Relaxed structures from a DFT study of Fe on Ga's site at the Ga core of the 30° Shockley partial in GaAs (F-43m)

They can include metastable forms and reference structures, such as a clean host or a free molecule. Learned potentials proposed many of the starting structures, and made any amorphous part.

The defect in the dipole's cell (As288FeGa287, net moment 5 μB), relaxed in r2SCAN:
576
Lattice="21.4436 -19.6645 0.9696 20.3312 19.6645 -0.8532 0 0 16.0337" pbc="T T T"
As 12.494 9.409 -0.362
Ga 28.724 10.222 -0.286
As 17.196 6.134 -0.184
As 24.152 6.122 -0.151
Ga 19.517 6.943 -0.151
Ga 26.458 6.935 -0.203
As 19.489 9.396 -0.165
As 26.427 9.387 -0.209
Ga 14.829 10.219 -0.236
Ga 21.806 10.207 -0.158
As 14.854 12.679 -0.212
Ga 24.115 13.477 -0.151
As 21.914 2.851 -0.07
Ga 17.262 3.683 -0.118
Ga 24.22 3.669 -0.095
As 21.805 12.662 -0.124
Ga 17.184 13.496 -0.139
As 24.137 15.932 -0.077
As 17.247 15.953 -0.056
Ga 22.027 0.399 0.047
Ga 19.578 16.782 -0.024
As 12.97 -0.456 0.142
Ga 15.215 0.415 0.053
Ga 26.861 -2.859 0.238
Ga 12.988 -2.917 0.288
As 29.294 -6.936 0.401
As 31.641 -3.584 0.394
Ga 10.73 -6.306 0.47
Ga 31.623 -6.067 0.493
As 10.758 -3.896 0.476
As 8.393 -7.008 0.596
Ga 6.1 -2.901 0.719
Ga 33.994 -2.789 0.852
As 6.14 -0.426 0.859
Ga 3.901 0.444 0.965
As 41.21 -0.419 1.091
Ga 38.913 0.413 1.137
As 4.219 2.886 1.203
As 34.141 -0.34 1.263
Ga 6.581 3.688 1.266
As 6.636 6.146 1.368
Ga 34.494 3.752 1.5
As 34.526 6.194 1.538
Ga 8.982 6.932 1.556
Ga 11.328 10.256 1.616
As 11.428 2.81 1.682
As 32.197 2.985 1.683
As 13.69 6.132 1.72
Ga 29.911 6.993 1.673
As 29.892 9.433 1.695
As 9.583 -0.621 1.764
Ga 13.744 3.676 1.797
As 27.624 6.133 1.793
Ga 16.018 6.948 1.804
As 16.001 9.404 1.782
As 22.962 9.389 1.842
Ga 18.326 10.217 1.835
Ga 25.271 10.201 1.804
As 25.263 12.652 1.834
As 18.434 2.858 1.911
As 25.383 2.855 1.913
Ga 20.747 3.671 1.921
Ga 27.681 3.677 1.854
As 20.681 6.124 1.862
Ga 22.994 6.936 1.854
As 18.338 12.674 1.868
Ga 20.659 13.49 1.89
As 23.221 -0.42 2.05
As 30.039 -0.41 1.965
Ga 25.522 0.402 2.013
As 20.708 15.946 1.972
Ga 23.024 16.776 1.955
As 16.279 -0.414 2.114
Ga 11.766 0.397 2.075
Ga 18.577 0.409 2.07
As 18.726 -16.788 2.204
Ga 21.038 -15.957 2.173
As 21.043 -3.685 2.191
Ga 16.409 -2.867 2.217
Ga 23.356 -2.871 2.193
As 21.106 -13.502 2.251
Ga 16.498 -12.666 2.312
Ga 23.425 -12.684 2.261
As 16.502 -10.216 2.336
As 23.449 -10.227 2.289
Ga 18.811 -9.404 2.291
Ga 25.773 -9.414 2.332
As 18.789 -6.951 2.274
As 25.767 -6.958 2.306
Ga 21.101 -6.137 2.257
As 14.117 -3.704 2.307
As 28.051 -3.681 2.286
Ga 30.371 -2.822 2.321
Ga 14.156 -6.158 2.352
Ga 28.092 -6.136 2.378
Ga 9.557 -3.01 2.408
Ga 32.165 0.644 2.405
As 30.449 -10.257 2.483
Ga 11.877 -9.442 2.467
As 11.862 -6.999 2.496
As 32.793 -6.932 2.534
Ga 7.234 -6.202 2.615
Ga 35.134 -6.143 2.749
As 7.251 -3.757 2.669
Ga 7.494 0.415 2.745
As 35.189 -3.683 2.832
Ga 37.545 -2.884 2.93
As 2.827 -0.423 2.971
Ga 0.541 0.422 3.029
As 37.782 -0.431 3.136
Ga 35.5 0.376 3.234
As 7.796 2.828 3.259
As 35.615 2.862 3.46
Ga 10.17 3.588 3.608
As 10.164 6.073 3.593
Ga 33.379 6.989 3.564
As 12.494 9.408 3.648
Ga 31.086 3.844 3.693
As 31.051 6.259 3.682
Ga 12.493 6.933 3.698
Ga 28.738 10.221 3.72
As 14.928 2.855 3.845
As 28.842 2.861 3.847
As 17.191 6.127 3.825
Ga 26.466 6.946 3.802
As 19.49 9.395 3.841
As 26.433 9.398 3.798
Ga 14.826 10.224 3.773
Ga 21.808 10.211 3.85
As 14.845 12.687 3.799
As 21.919 2.854 3.936
Ga 17.254 3.673 3.895
Ga 24.222 3.67 3.912
As 24.161 6.124 3.856
Ga 19.513 6.94 3.858
As 21.816 12.668 3.881
Ga 17.178 13.491 3.877
Ga 24.13 13.487 3.855
As 24.181 15.947 3.927
Ga 22.064 0.403 4.045
Ga 28.912 0.381 3.989
As 17.233 15.947 3.967
Ga 19.561 16.777 3.99
As 19.769 -0.417 4.065
As 26.627 -0.423 4.062
Ga 15.058 0.411 4.087
As 22.181 -16.782 4.171
Ga 17.578 -15.963 4.228
Ga 24.511 -15.952 4.183
As 17.578 -3.689 4.218
As 24.531 -3.692 4.221
Ga 19.879 -2.868 4.186
As 12.733 -0.435 4.198
As 17.639 -13.504 4.298
As 24.583 -13.497 4.268
Ga 19.948 -12.682 4.263
Ga 26.915 -12.684 4.331
As 19.965 -10.225 4.292
Ga 22.281 -9.41 4.289
As 15.328 -6.962 4.341
As 22.265 -6.955 4.271
Ga 17.631 -6.141 4.28
Ga 24.586 -6.145 4.295
Ga 12.941 -2.884 4.3
Ga 26.849 -2.867 4.255
As 13.05 -10.24 4.439
As 26.95 -10.223 4.351
Ga 15.349 -9.411 4.352
As 29.298 -6.933 4.408
As 31.66 -3.582 4.399
Ga 29.285 -9.406 4.459
Ga 10.671 -6.143 4.487
Ga 31.629 -6.065 4.5
As 10.637 -3.662 4.5
As 8.384 -6.994 4.604
Ga 6.169 -2.902 4.721
Ga 34.041 -2.842 4.846
As 6.414 -0.438 4.815
Ga 4.087 0.417 4.935
Ga 32.253 0.65 4.886
As 41.15 -0.423 5.124
Ga 38.862 0.418 5.193
As 4.247 2.874 5.2
As 34.383 -0.429 5.271
Ga 6.596 3.678 5.259
As 6.646 6.139 5.365
Ga 34.513 3.754 5.487
As 34.535 6.195 5.547
As 32.229 2.978 5.647
Ga 8.986 6.931 5.558
Ga 11.328 10.257 5.624
As 11.385 2.787 5.713
As 13.677 6.115 5.733
Ga 29.904 7.002 5.713
As 29.89 9.44 5.716
Ga 13.723 3.652 5.815
Ga 27.672 3.682 5.833
As 27.618 6.138 5.802
Ga 16.01 6.938 5.812
As 15.997 9.396 5.787
As 22.96 9.387 5.85
Ga 18.325 10.209 5.843
Ga 25.27 10.196 5.814
As 25.257 12.647 5.848
As 18.44 2.858 5.917
As 25.377 2.855 5.923
Ga 20.751 3.672 5.928
As 20.683 6.124 5.868
Ga 22.995 6.934 5.859
As 18.342 12.665 5.874
Ga 20.662 13.487 5.893
Ga 23.033 16.781 5.949
As 30.24 -0.353 5.96
Ga 18.595 0.409 6.042
As 20.717 15.943 5.97
As 16.303 -0.42 6.061
As 23.195 -0.423 6.079
Ga 25.486 0.401 6.054
As 18.715 -16.785 6.219
Ga 21.031 -15.954 6.186
As 21.04 -3.686 6.206
Ga 16.411 -2.872 6.21
Ga 23.351 -2.873 6.205
As 21.101 -13.499 6.26
Ga 16.505 -12.665 6.318
Ga 23.42 -12.676 6.271
As 16.504 -10.216 6.348
As 23.45 -10.22 6.297
Ga 18.812 -9.404 6.302
Ga 25.776 -9.406 6.343
As 18.787 -6.951 6.288
As 25.775 -6.948 6.314
Ga 14.161 -6.161 6.346
Ga 21.099 -6.139 6.27
As 14.119 -3.708 6.285
As 28.075 -3.66 6.29
Ga 30.402 -2.787 6.321
Ga 11.625 0.385 6.271
Ga 11.877 -9.445 6.443
As 11.865 -7.003 6.437
Ga 28.104 -6.122 6.384
As 30.451 -10.258 6.489
As 32.79 -6.932 6.545
Ga 7.228 -6.215 6.633
Ga 9.523 -3.009 6.625
As 7.225 -3.774 6.714
Ga 35.131 -6.147 6.772
As 35.176 -3.688 6.87
As 2.87 -0.416 6.911
Ga 7.349 0.435 6.946
Ga 37.527 -2.877 6.952
Ga 0.58 0.423 6.987
As 37.71 -0.418 7.197
As 9.515 -0.615 7.254
Ga 35.419 0.447 7.328
As 7.757 2.854 7.287
As 35.602 2.903 7.483
Ga 10.147 3.605 7.63
As 10.154 6.084 7.605
Ga 33.373 6.994 7.57
Ga 31.087 3.728 7.684
As 31.071 6.18 7.683
Ga 12.488 6.935 7.707
As 12.494 9.408 7.655
Ga 28.724 10.222 7.732
As 28.815 2.885 7.846
As 17.196 6.134 7.832
Ga 26.458 6.935 7.814
As 26.427 9.387 7.808
Ga 14.83 10.215 7.78
As 14.856 12.674 7.806
Ga 29.006 0.441 7.928
As 14.948 2.854 7.852
As 21.915 2.852 7.947
Ga 17.262 3.683 7.899
Ga 24.22 3.669 7.922
As 24.152 6.122 7.866
Ga 19.517 6.943 7.865
As 19.489 9.396 7.852
Ga 21.806 10.207 7.858
As 21.805 12.662 7.892
Ga 17.188 13.487 7.88
Ga 24.115 13.477 7.865
As 24.137 15.932 7.939
As 26.705 -0.41 8.041
As 17.253 15.943 7.964
Ga 19.583 16.778 7.993
As 19.726 -0.415 8.083
Ga 15.215 0.415 8.07
Ga 22.028 0.4 8.065
As 22.192 -16.782 8.17
Ga 17.58 -15.957 8.247
Ga 24.521 -15.954 8.181
As 17.561 -3.684 8.229
As 24.541 -3.684 8.227
Ga 19.866 -2.866 8.196
As 12.969 -0.456 8.158
As 17.639 -13.5 8.31
As 24.587 -13.499 8.267
Ga 19.95 -12.681 8.275
Ga 26.921 -12.694 8.333
As 19.969 -10.225 8.301
Ga 22.285 -9.408 8.299
As 22.272 -6.953 8.279
Ga 17.619 -6.138 8.29
Ga 24.592 -6.139 8.302
Ga 12.988 -2.917 8.304
Ga 26.862 -2.859 8.255
As 13.029 -10.22 8.448
As 26.951 -10.23 8.357
Ga 15.338 -9.411 8.361
As 15.312 -6.959 8.352
As 29.294 -6.937 8.418
As 31.642 -3.587 8.412
Ga 29.283 -9.411 8.467
Ga 10.73 -6.306 8.487
Ga 31.623 -6.068 8.511
As 10.758 -3.896 8.493
As 8.392 -7.008 8.613
Ga 6.1 -2.901 8.736
Ga 34.002 -2.814 8.869
As 6.139 -0.426 8.875
Ga 3.901 0.444 8.981
As 41.227 -0.423 9.112
Ga 38.938 0.413 9.173
As 4.219 2.886 9.22
As 34.171 -0.371 9.286
Ga 6.58 3.688 9.283
As 6.636 6.145 9.385
Ga 34.494 3.747 9.528
As 34.529 6.189 9.554
Ga 8.981 6.93 9.573
Ga 11.328 10.253 9.633
As 11.427 2.81 9.699
As 32.195 2.995 9.701
As 13.689 6.132 9.737
Ga 29.91 6.994 9.694
As 29.892 9.434 9.713
As 9.582 -0.621 9.78
Ga 13.743 3.676 9.814
As 27.623 6.134 9.811
Ga 16.018 6.947 9.821
As 16.001 9.403 9.8
Ga 25.271 10.201 9.821
As 18.434 2.858 9.927
As 25.384 2.855 9.931
Ga 20.747 3.672 9.938
Ga 27.682 3.678 9.873
As 20.68 6.124 9.879
Ga 22.993 6.936 9.871
As 22.961 9.389 9.859
Ga 18.326 10.215 9.853
As 18.339 12.671 9.889
As 25.263 12.653 9.851
Ga 20.659 13.488 9.908
As 30.054 -0.407 9.988
Ga 25.525 0.402 10.033
As 20.709 15.943 9.991
Ga 23.025 16.775 9.973
As 16.278 -0.414 10.131
As 23.222 -0.419 10.068
Ga 11.765 0.397 10.092
Ga 18.576 0.409 10.087
As 18.731 -16.788 10.225
Ga 21.042 -15.956 10.191
As 21.044 -3.685 10.208
Ga 16.409 -2.867 10.234
Ga 23.356 -2.87 10.21
As 21.106 -13.501 10.268
Ga 16.5 -12.67 10.33
Ga 23.426 -12.683 10.277
As 23.449 -10.227 10.306
Ga 18.811 -9.405 10.308
Ga 25.774 -9.414 10.349
As 18.789 -6.952 10.291
As 25.767 -6.957 10.323
Ga 21.101 -6.137 10.274
As 14.117 -3.703 10.324
As 28.052 -3.679 10.302
Ga 30.374 -2.824 10.34
As 16.503 -10.219 10.352
Ga 14.156 -6.157 10.369
Ga 28.093 -6.135 10.394
Ga 9.556 -3.01 10.424
Ga 32.19 0.651 10.39
As 30.449 -10.258 10.5
Ga 11.877 -9.442 10.486
As 11.862 -6.999 10.513
As 32.793 -6.936 10.55
Ga 7.234 -6.202 10.632
As 7.251 -3.757 10.686
Ga 35.136 -6.154 10.769
As 35.193 -3.699 10.848
Ga 7.493 0.415 10.762
Ga 37.548 -2.891 10.947
As 2.833 -0.424 10.991
Ga 0.549 0.422 11.049
As 37.797 -0.439 11.16
Ga 35.514 0.361 11.251
As 7.796 2.828 11.276
As 35.618 2.851 11.481
Ga 10.17 3.588 11.625
As 10.163 6.073 11.61
Ga 33.381 6.986 11.58
Ga 31.09 3.843 11.718
As 31.053 6.258 11.701
Ga 12.493 6.932 11.716
As 12.494 9.406 11.665
Ga 28.737 10.222 11.737
As 17.19 6.127 11.842
Ga 26.465 6.947 11.82
As 26.432 9.399 11.815
Ga 14.827 10.221 11.791
As 14.845 12.683 11.82
As 14.927 2.855 11.862
As 28.845 2.863 11.866
Ga 17.254 3.673 11.912
Ga 24.221 3.67 11.929
As 24.16 6.124 11.873
Ga 19.513 6.94 11.875
As 19.49 9.395 11.86
Ga 21.808 10.21 11.867
As 21.816 12.667 11.9
Ga 17.177 13.49 11.896
Ga 24.13 13.487 11.873
As 24.181 15.946 11.945
Ga 28.923 0.384 12.012
As 21.918 2.854 11.952
As 17.232 15.946 11.987
Ga 19.561 16.776 12.008
As 19.768 -0.417 12.082
As 26.636 -0.421 12.081
Ga 15.057 0.411 12.104
Ga 22.062 0.403 12.061
As 22.183 -16.782 12.189
Ga 24.511 -15.952 12.201
As 17.578 -3.689 12.234
As 24.532 -3.691 12.238
Ga 19.879 -2.868 12.202
As 12.732 -0.435 12.215
Ga 17.579 -15.968 12.251
As 17.64 -13.507 12.317
As 24.583 -13.497 12.285
Ga 19.949 -12.683 12.281
Ga 26.915 -12.685 12.348
As 19.965 -10.226 12.309
Ga 22.281 -9.41 12.306
As 22.266 -6.955 12.288
Ga 17.631 -6.141 12.296
Ga 24.586 -6.144 12.312
Ga 12.94 -2.884 12.316
Ga 26.85 -2.866 12.271
As 26.95 -10.224 12.368
Ga 15.349 -9.411 12.368
As 15.328 -6.963 12.357
As 29.297 -6.935 12.425
As 31.653 -3.59 12.415
As 13.051 -10.242 12.456
Ga 29.284 -9.408 12.476
Ga 10.671 -6.142 12.504
Ga 31.628 -6.071 12.516
As 10.637 -3.662 12.517
As 8.384 -6.994 12.621
Ga 6.169 -2.902 12.738
Ga 34.031 -2.849 12.847
As 6.415 -0.438 12.834
Ga 32.283 0.639 12.894
Ga 4.089 0.417 12.954
As 41.155 -0.424 13.142
Ga 38.866 0.41 13.223
As 4.248 2.874 13.218
As 34.422 -0.456 13.298
Ga 6.596 3.678 13.277
As 6.646 6.139 13.382
Ga 34.525 3.744 13.519
As 34.539 6.189 13.563
Ga 8.986 6.931 13.574
Ga 11.327 10.257 13.641
As 11.385 2.787 13.73
As 32.239 2.967 13.664
Ga 29.905 7.002 13.731
As 29.891 9.439 13.733
Ga 13.723 3.652 13.832
As 13.677 6.115 13.751
As 27.618 6.139 13.818
Ga 16.01 6.937 13.83
As 15.998 9.396 13.806
Ga 25.27 10.196 13.831
As 18.439 2.858 13.933
As 25.377 2.855 13.939
Ga 20.75 3.671 13.945
Ga 27.672 3.683 13.851
As 20.682 6.124 13.885
Ga 22.995 6.935 13.876
As 22.961 9.387 13.867
Ga 18.325 10.21 13.861
As 25.257 12.646 13.866
As 18.342 12.666 13.893
Ga 20.662 13.488 13.911
As 30.258 -0.352 13.978
As 20.716 15.944 13.988
Ga 23.032 16.781 13.966
As 16.303 -0.42 14.077
As 23.195 -0.423 14.094
Ga 18.595 0.409 14.059
Ga 25.485 0.401 14.068
As 18.714 -16.788 14.243
Ga 21.029 -15.955 14.205
As 21.04 -3.686 14.222
Ga 16.411 -2.872 14.227
Ga 23.351 -2.872 14.222
As 21.101 -13.499 14.277
Ga 16.505 -12.663 14.335
Ga 23.421 -12.676 14.288
As 23.45 -10.22 14.314
Ga 18.812 -9.403 14.319
As 18.788 -6.951 14.305
As 25.775 -6.948 14.331
Ga 21.099 -6.138 14.286
As 14.119 -3.708 14.302
As 28.075 -3.66 14.306
Ga 30.401 -2.787 14.338
Ga 11.626 0.385 14.289
As 16.504 -10.214 14.364
Ga 25.776 -9.406 14.36
Ga 14.161 -6.161 14.363
Ga 28.104 -6.122 14.401
As 30.45 -10.258 14.506
Ga 11.877 -9.444 14.458
As 11.865 -7.003 14.453
As 32.789 -6.933 14.562
Ga 9.523 -3.008 14.642
Ga 7.228 -6.214 14.65
As 7.225 -3.774 14.731
Ga 35.127 -6.14 14.789
As 35.169 -3.683 14.885
As 2.87 -0.417 14.93
Ga 37.52 -2.86 14.965
Ga 0.58 0.421 15.007
Ga 7.35 0.435 14.964
As 37.652 -0.395 15.198
As 9.516 -0.615 15.272
As 7.758 2.855 15.304
Fe 35.358 0.441 15.351
As 35.608 2.864 15.51
Ga 10.148 3.606 15.647
As 10.155 6.084 15.622
Ga 33.373 6.994 15.584
Ga 31.091 3.72 15.701
As 31.073 6.175 15.697
Ga 12.489 6.936 15.724
Ga 29.004 0.44 15.937
As 14.949 2.854 15.869
As 28.816 2.884 15.861
As 19.725 -0.415 16.099
As 26.703 -0.411 16.054
As 22.192 -16.783 16.188
Ga 24.52 -15.954 16.198
As 17.561 -3.684 16.245
As 24.541 -3.684 16.244
Ga 19.866 -2.866 16.212
Ga 17.568 -15.948 16.264
As 17.64 -13.493 16.327
As 24.587 -13.499 16.284
Ga 19.951 -12.68 16.291
Ga 26.921 -12.694 16.35
As 19.969 -10.224 16.318
Ga 22.285 -9.407 16.316
As 22.272 -6.953 16.296
Ga 17.619 -6.138 16.307
Ga 24.592 -6.139 16.319
As 26.951 -10.23 16.374
Ga 15.337 -9.411 16.377
As 15.312 -6.958 16.369
As 13.028 -10.221 16.463
Ga 29.284 -9.41 16.483
